Relaxed structures: In0.4375Ga0.5625As/In0.4375Al0.5Ga0.0625As0.25P0.75 on GaAs(001)

Each layer is strained to the substrate's lattice, and an alloy is one quasirandom cell.

Bulk In0.4375Al0.5Ga0.0625As0.25P0.75, strained in its (001) plane (8 Al, 4 As, 1 Ga, 7 In and 12 P atoms), relaxed in r2SCAN+rVV10:
32
Lattice="7.9917 0 0 0 7.9917 0 0 0 11.4528" pbc="T T T"
In 7.953 0.007 0.734
Al 4.032 7.963 0.704
Al 4.017 4.022 0.781
Al 7.97 3.993 0.807
P 2.014 4.102 2.072
P 5.972 3.991 2.179
As 2.111 7.886 2.162
As 5.872 0.006 2.278
In 2.058 2.063 3.585
Al 5.942 2.061 3.602
Al 2.043 5.924 3.579
Al 5.949 5.931 3.587
P 0.004 5.966 4.795
P 7.892 2.021 4.905
P 3.993 5.956 4.993
P 4.104 2.025 5.099
In 0.006 7.957 6.349
Al 4.018 4.015 6.402
In 7.95 4.031 6.415
Ga 3.995 7.967 6.355
P 2.103 3.986 7.749
P 2.1 0.012 7.764
P 5.865 4.1 7.861
As 5.897 7.899 7.888
In 2.053 2.018 9.32
Al 5.902 5.934 9.322
In 2.093 5.98 9.28
In 5.947 2.063 9.36
As 7.899 5.873 10.7
P 0.015 2.122 10.819
P 4.099 5.972 10.844
P 3.988 2.014 10.953

A superlattice of the two layers (14 Al, 30 As, 15 Ga, 19 In and 18 P atoms), relaxed in r2SCAN:
96
Lattice="7.9917 0 0 0 7.9917 0 0 0 35.2558" pbc="T T T"
In 7.959 7.95 0.725
Ga 4.036 4.021 0.774
In 7.958 4.023 0.767
Ga 4.041 7.949 0.755
As 2.101 4.074 2.227
As 2.089 7.904 2.222
As 5.893 4.008 2.342
As 5.914 7.976 2.339
Ga 2.052 5.982 3.725
In 2.042 2.001 3.77
Ga 5.939 2.006 3.757
Ga 5.951 5.984 3.765
As 0.011 5.921 5.104
As 7.88 2.086 5.221
As 3.995 5.996 5.233
As 4.102 1.989 5.349
Ga 4.021 4.028 6.699
Ga 7.949 4.041 6.682
Ga 4.035 7.953 6.712
In 7.958 7.962 6.718
As 1.999 4.001 8.058
As 2.111 0.005 8.161
As 5.973 4.103 8.178
As 5.885 7.893 8.279
In 2.076 2.029 9.763
In 5.936 2.026 9.769
In 2.061 5.972 9.761
Ga 5.933 5.976 9.762
As 7.888 5.994 11.177
As 0.012 1.997 11.297
As 4.102 5.983 11.401
As 4.004 2.006 11.524
Ga 4.034 4.031 12.887
In 7.954 4.035 12.865
Ga 4.037 7.956 12.903
In 7.957 7.952 12.873
As 2.094 4.11 14.332
As 5.895 3.994 14.447
As 2.085 7.881 14.37
As 5.911 0.008 14.486
In 2.037 2.021 15.862
Ga 5.934 2.025 15.905
Ga 2.048 5.973 15.886
Ga 5.951 5.974 15.873
As 7.981 5.885 17.237
As 7.898 2.122 17.344
As 4.014 5.979 17.368
As 4.071 2.017 17.478
Al 4.027 7.964 18.798
In 7.946 7.967 18.79
Al 4.019 4.032 18.866
Al 7.951 4.039 18.858
P 2 4.098 20.141
As 2.096 7.898 20.245
P 5.972 4.019 20.265
As 5.878 7.983 20.363
In 2.043 2.067 21.68
Al 5.946 2.064 21.68
Al 2.038 5.925 21.662
Al 5.947 5.937 21.698
P 0.007 5.965 22.899
P 7.882 2.025 23.008
P 3.983 5.956 23.094
P 4.103 2.031 23.186
Al 4.014 4.015 24.511
In 7.948 4.031 24.53
In 0.003 7.958 24.459
Ga 3.99 7.973 24.46
P 2.099 0.012 25.881
P 2.103 3.985 25.869
P 5.861 4.098 25.98
As 5.893 7.896 26.004
In 2.053 2.017 27.448
Al 5.901 5.93 27.45
In 2.091 5.979 27.409
In 5.949 2.06 27.488
As 7.897 5.87 28.837
P 0.017 2.118 28.958
P 4.1 5.967 28.978
P 3.989 2.012 29.088
In 7.953 0.004 30.338
Al 4.035 7.96 30.299
Al 4.017 4.018 30.381
Al 7.976 3.987 30.406
P 2.019 4.099 31.688
P 5.974 3.98 31.779
As 2.118 7.873 31.764
As 5.868 0.008 31.884
In 2.066 2.046 33.194
Al 5.941 2.06 33.226
Al 2.052 5.922 33.207
Al 5.959 5.923 33.183
P 7.988 5.966 34.409
P 7.902 2.008 34.519
P 4.026 5.954 34.611
P 4.098 2.016 34.735
